Relaxed point defects in ZrO2 (Pca21)

Each is one defect in a periodic cell, named by the atoms that it adds and removes. Nearby atoms may have rearranged, and its site needn't be the most stable one. Unless it was free, the lattice is the bulk crystal's, which may come from another functional.

One O vacancy (O127Zr64, charge +2), relaxed in r2SCAN:
191
Lattice="0 10.1458 10.1966 0 10.1458 -10.1966 -10.5737 10.1458 0" pbc="T T T"
O -1.19 10.33 -8.946
O -3.859 15.014 -8.917
O -6.504 15.427 -8.916
O -1.649 12.929 -8.428
O -7.251 18.159 -8.331
Zr -2.792 11.331 -7.659
Zr -0.16 8.984 -7.632
Zr -5.446 14.048 -7.647
Zr -8.087 16.412 -7.645
O -1.406 10.356 -6.376
O -4.068 15.042 -6.361
O -6.716 15.407 -6.371
O -9.314 20.109 -6.361
O -8.764 22.581 -6.03
O -3.349 12.349 -5.852
O -0.704 7.972 -5.834
O -5.993 13.032 -5.825
O -0.736 13.048 -5.838
O -8.646 17.401 -5.817
O -3.368 17.431 -5.843
O -5.999 18.081 -5.814
Zr -2.484 8.966 -5.102
Zr -5.122 11.333 -5.102
Zr -7.771 14.041 -5.104
Zr -2.506 14.021 -5.064
Zr -10.423 16.406 -5.096
Zr -5.126 16.398 -5.088
Zr -7.771 19.063 -5.058
Zr -10.416 21.482 -5.101
O -1.223 5.269 -3.814
O -3.863 9.961 -3.82
O -6.501 10.348 -3.802
O -1.217 10.34 -3.826
O -9.157 15.03 -3.82
O -3.864 15.037 -3.805
O -6.51 15.404 -3.816
O -1.212 15.401 -3.82
O -9.146 20.128 -3.822
O -3.857 20.108 -3.815
O -6.495 20.47 -3.8
O -9.131 25.195 -3.797
O -1.935 7.96 -3.281
O -4.57 12.351 -3.288
O -7.234 13.031 -3.267
O -1.929 13.023 -3.272
O -9.86 17.421 -3.275
O -4.576 17.412 -3.268
O -1.926 18.086 -3.3
O -9.835 22.516 -3.335
O -7.209 23.153 -3.328
O -7.226 18.097 -3.249
Zr -0.162 3.891 -2.566
Zr -2.806 6.264 -2.553
Zr -0.164 8.971 -2.554
Zr -5.458 8.964 -2.542
Zr -8.089 11.335 -2.549
Zr -2.811 11.328 -2.548
Zr -5.455 14.035 -2.547
Zr -0.152 14.042 -2.548
Zr -8.1 16.394 -2.544
Zr -2.807 16.402 -2.545
Zr -5.442 19.107 -2.535
Zr -8.079 21.474 -2.544
O -1.429 5.246 -1.261
O -4.08 9.964 -1.266
O -1.429 10.332 -1.274
O -9.365 15.04 -1.266
O -4.079 15.03 -1.265
O -6.718 15.406 -1.27
O -1.426 15.409 -1.27
O -9.357 20.108 -1.271
O -4.067 20.112 -1.264
O -6.711 20.48 -1.256
O -9.354 25.192 -1.261
O -6.739 10.335 -1.24
O -0.713 2.869 -0.756
O -3.362 7.267 -0.72
O -0.717 7.948 -0.73
O -6.027 7.963 -0.703
O -8.716 12.338 -0.698
O -3.366 12.344 -0.723
O -6.034 13.017 -0.733
O -0.714 13.027 -0.736
O -8.646 17.398 -0.698
O -3.364 17.403 -0.72
O -5.998 18.1 -0.712
O -0.724 18.103 -0.746
O -8.644 22.5 -0.747
O -3.337 22.485 -0.729
O -5.999 23.17 -0.74
O -8.626 27.571 -0.715
Zr -10.495 11.25 -0.164
Zr -2.467 3.886 -0.008
Zr -5.126 6.246 -0.027
Zr -7.772 8.971 0.034
Zr -2.481 8.972 -0.004
Zr -5.124 11.335 -0.002
Zr -7.792 14.027 -0.025
Zr -2.483 14.042 -0.004
Zr -10.423 16.41 -0.009
Zr -5.141 16.393 0.002
Zr -7.764 19.107 0.005
Zr -2.496 19.081 0.005
Zr -10.409 21.483 -0.004
Zr -5.117 21.482 -0.001
Zr -7.771 24.183 0.007
Zr -10.409 26.565 -0.01
O -1.281 5.31 1.296
O -3.843 9.968 1.285
O -9.174 10.306 1.3
O -6.453 10.31 1.31
O -1.206 10.342 1.274
O -9.239 14.915 1.32
O -3.878 15.032 1.281
O -6.552 15.392 1.28
O -1.214 15.427 1.282
O -9.142 20.106 1.283
O -3.845 20.115 1.285
O -6.487 20.484 1.29
O -9.147 25.209 1.287
O -4.596 7.255 1.804
O -1.943 7.981 1.836
O -4.609 12.344 1.828
O -7.325 12.997 1.787
O -1.939 13.04 1.822
O -9.879 17.375 1.834
O -4.583 17.411 1.822
O -7.229 18.101 1.84
O -1.934 18.113 1.838
O -9.847 22.503 1.811
O -4.488 22.53 1.801
O -7.191 23.17 1.813
O -9.825 27.654 1.771
Zr -2.851 6.297 2.531
Zr -0.158 8.973 2.544
Zr -2.803 11.345 2.544
Zr -5.474 14.041 2.544
Zr -0.163 14.043 2.545
Zr -2.815 16.406 2.546
Zr -8.089 21.481 2.549
Zr -5.409 8.94 2.566
Zr -7.912 11.275 2.646
Zr -8.109 16.41 2.553
Zr -5.444 19.109 2.553
Zr -0.258 4.089 2.659
O -1.439 5.296 3.834
O -4.062 9.971 3.836
O -1.424 10.347 3.816
O -4.102 15.03 3.823
O -6.738 15.393 3.835
O -1.437 15.415 3.831
O -9.355 20.121 3.825
O -4.05 20.116 3.82
O -6.704 20.49 3.836
O -9.365 25.197 3.824
O -6.668 10.291 3.882
O -9.375 15.098 3.878
O -6.077 12.961 4.308
O -0.702 7.979 4.382
O -3.37 12.352 4.373
O -0.712 13.039 4.372
O -8.63 17.438 4.373
O -3.352 17.409 4.381
O -5.986 18.112 4.379
O -8.642 22.495 4.371
Zr -2.482 8.976 5.083
Zr -5.109 11.333 5.116
Zr -7.791 14.047 5.097
Zr -2.486 14.045 5.092
Zr -5.13 16.413 5.102
Zr -10.402 16.46 5.149
Zr -7.76 19.126 5.097
Zr -10.414 21.485 5.091
O -1.225 10.338 6.364
O -3.863 15.04 6.375
O -6.504 15.4 6.374
O -9.146 20.111 6.377
O -4.571 12.346 6.915
O -1.934 13.034 6.909
O -9.846 17.413 6.939
O -4.585 17.408 6.941
O -7.216 18.105 6.919
O -9.875 22.466 6.943
Zr -0.18 8.947 7.607
Zr -2.816 11.346 7.626
Zr -5.449 14.04 7.641
Zr -8.069 16.412 7.662
O -1.436 10.315 8.892
O -4.06 15.023 8.922
O -6.704 15.399 8.926
O -9.37 20.061 8.918

One interstitial O atom (O129Zr64, charge -2), relaxed in r2SCAN:
193
Lattice="0 10.1458 10.1966 0 10.1458 -10.1966 -10.5737 10.1458 0" pbc="T T T"
O -1.235 10.351 -8.948
O -3.889 15.038 -8.918
O -6.512 15.405 -8.932
O -9.241 19.897 -8.864
O -7.221 18.076 -8.375
O -2.01 13.078 -8.291
Zr -2.806 11.323 -7.658
Zr -5.455 14.035 -7.676
Zr -8.107 16.41 -7.653
Zr -0.185 8.947 -7.646
O -1.43 10.326 -6.375
O -4.077 15.029 -6.37
O -6.719 15.4 -6.379
O -9.349 20.096 -6.355
O -5.986 13.019 -5.886
O -0.713 7.944 -5.793
O -3.344 12.328 -5.802
O -8.631 17.406 -5.822
O -3.361 17.411 -5.835
O -5.999 18.101 -5.808
O -0.715 13.073 -5.723
O -8.617 22.464 -5.728
Zr -2.48 8.963 -5.096
Zr -5.137 11.342 -5.108
Zr -7.777 14.02 -5.129
Zr -2.497 14.035 -5.083
Zr -10.409 16.385 -5.071
Zr -5.134 16.393 -5.101
Zr -7.777 19.117 -5.11
Zr -10.398 21.487 -5.118
O -6.5 10.303 -3.865
O -1.171 5.232 -3.799
O -3.862 9.96 -3.822
O -1.221 10.344 -3.83
O -9.093 15.02 -3.795
O -3.87 15.039 -3.81
O -6.493 15.402 -3.825
O -1.22 15.419 -3.811
O -9.151 20.114 -3.822
O -3.866 20.097 -3.829
O -6.508 20.491 -3.825
O -9.139 25.183 -3.817
O -7.13 12.959 -3.428
O -1.937 7.952 -3.27
O -4.571 12.337 -3.27
O -9.854 17.436 -3.293
O -4.578 17.415 -3.282
O -7.227 18.115 -3.268
O -1.934 18.106 -3.277
O -1.957 13.052 -3.234
O -9.888 22.475 -3.242
O -7.238 23.195 -3.243
Zr -8.136 11.356 -2.651
Zr -5.46 8.962 -2.573
Zr -0.16 8.971 -2.573
Zr -2.814 11.335 -2.56
Zr -5.479 14.037 -2.552
Zr -0.166 14.044 -2.555
Zr -5.463 19.107 -2.564
Zr -8.101 21.485 -2.561
Zr -2.773 6.231 -2.542
Zr -8.091 16.4 -2.511
Zr -2.812 16.416 -2.543
Zr -0.024 3.762 -2.434
O -8.945 12.842 -1.429
O -4.072 9.945 -1.276
O -1.435 10.342 -1.281
O -6.712 10.361 -1.325
O -4.088 15.023 -1.269
O -9.449 15.229 -1.28
O -6.748 15.342 -1.275
O -1.436 15.414 -1.268
O -9.364 20.116 -1.286
O -4.077 20.096 -1.276
O -6.714 20.482 -1.28
O -9.369 25.198 -1.267
O -1.465 5.219 -1.245
O -3.353 7.258 -0.719
O -6.013 7.968 -0.744
O -0.722 7.966 -0.747
O -3.371 12.328 -0.717
O -6.034 12.994 -0.713
O -0.714 13.037 -0.725
O -3.358 17.407 -0.724
O -8.647 17.458 -0.699
O -6 18.08 -0.741
O -0.709 18.107 -0.735
O -8.642 22.484 -0.725
O -3.353 22.47 -0.726
O -5.993 23.176 -0.732
O -8.652 27.6 -0.718
O -0.728 2.879 -0.566
Zr -2.513 3.881 0.018
Zr -5.144 6.274 -0.016
Zr -7.774 9.039 -0.003
Zr -2.488 8.967 -0.02
Zr -5.135 11.298 -0.01
Zr -2.491 14.035 -0.017
Zr -10.459 16.423 0.014
Zr -5.157 16.375 -0.008
Zr -7.765 19.112 -0.007
Zr -2.476 19.126 -0.023
Zr -10.421 21.476 -0.021
Zr -5.124 21.474 -0.016
Zr -7.771 24.184 -0.017
Zr -10.415 26.564 0.007
Zr -10.282 11.377 0.101
Zr -7.821 13.83 0.084
O -8.266 11.808 0.487
O -1.256 5.273 1.299
O -3.836 9.962 1.276
O -6.44 10.249 1.283
O -1.211 10.323 1.259
O -9.204 14.949 1.274
O -3.865 15.026 1.278
O -6.523 15.389 1.267
O -1.234 15.398 1.272
O -9.155 20.093 1.253
O -3.866 20.092 1.272
O -6.493 20.465 1.266
O -9.148 25.157 1.273
O -4.574 7.262 1.812
O -1.928 7.938 1.801
O -4.615 12.327 1.839
O -1.95 13.021 1.79
O -9.858 17.377 1.847
O -4.592 17.387 1.827
O -7.224 18.088 1.836
O -1.947 18.099 1.811
O -9.877 22.472 1.802
O -4.585 22.475 1.807
O -7.216 23.164 1.784
O -9.917 27.475 1.875
O -10.051 12.226 2.113
O -7.249 13.188 2.153
Zr -2.816 6.247 2.539
Zr -0.167 8.94 2.52
Zr -8.122 11.34 2.524
Zr -2.813 11.34 2.538
Zr -0.167 14.035 2.529
Zr -8.09 16.353 2.518
Zr -2.806 16.397 2.545
Zr -5.442 19.097 2.541
Zr -8.084 21.468 2.506
Zr -0.208 3.894 2.591
Zr -5.439 8.942 2.566
Zr -5.429 14.054 2.588
O -1.436 5.269 3.845
O -4.065 9.961 3.827
O -6.702 10.346 3.819
O -1.441 10.297 3.783
O -9.352 15.028 3.831
O -1.424 15.399 3.833
O -6.684 15.457 3.843
O -9.341 20.067 3.779
O -4.076 20.116 3.822
O -6.715 20.474 3.799
O -9.373 25.159 3.84
O -4.041 15.045 3.851
O -0.746 12.991 4.287
O -8.632 22.477 4.274
O -0.708 7.949 4.364
O -3.335 12.331 4.385
O -8.629 17.388 4.371
O -3.351 17.426 4.359
O -5.972 18.113 4.384
O -5.93 13.086 4.488
Zr -10.422 21.446 4.989
Zr -2.486 8.957 5.085
Zr -5.121 11.333 5.096
Zr -7.75 14.04 5.085
Zr -2.435 14.029 5.132
Zr -10.402 16.406 5.101
Zr -5.109 16.409 5.109
Zr -7.759 19.09 5.06
O -1.216 10.323 6.331
O -9.156 20.081 6.337
O -3.835 15.025 6.39
O -6.494 15.415 6.387
O -9.876 22.484 6.641
O -4.572 12.33 6.938
O -9.871 17.417 6.926
O -4.569 17.405 6.93
O -7.222 18.092 6.903
O -1.892 13.008 6.97
Zr -0.163 8.991 7.638
Zr -2.796 11.318 7.636
Zr -5.449 14.032 7.635
Zr -8.099 16.419 7.653
O -1.429 10.319 8.888
O -4.096 15.036 8.929
O -6.726 15.414 8.925
O -9.341 20.193 8.904
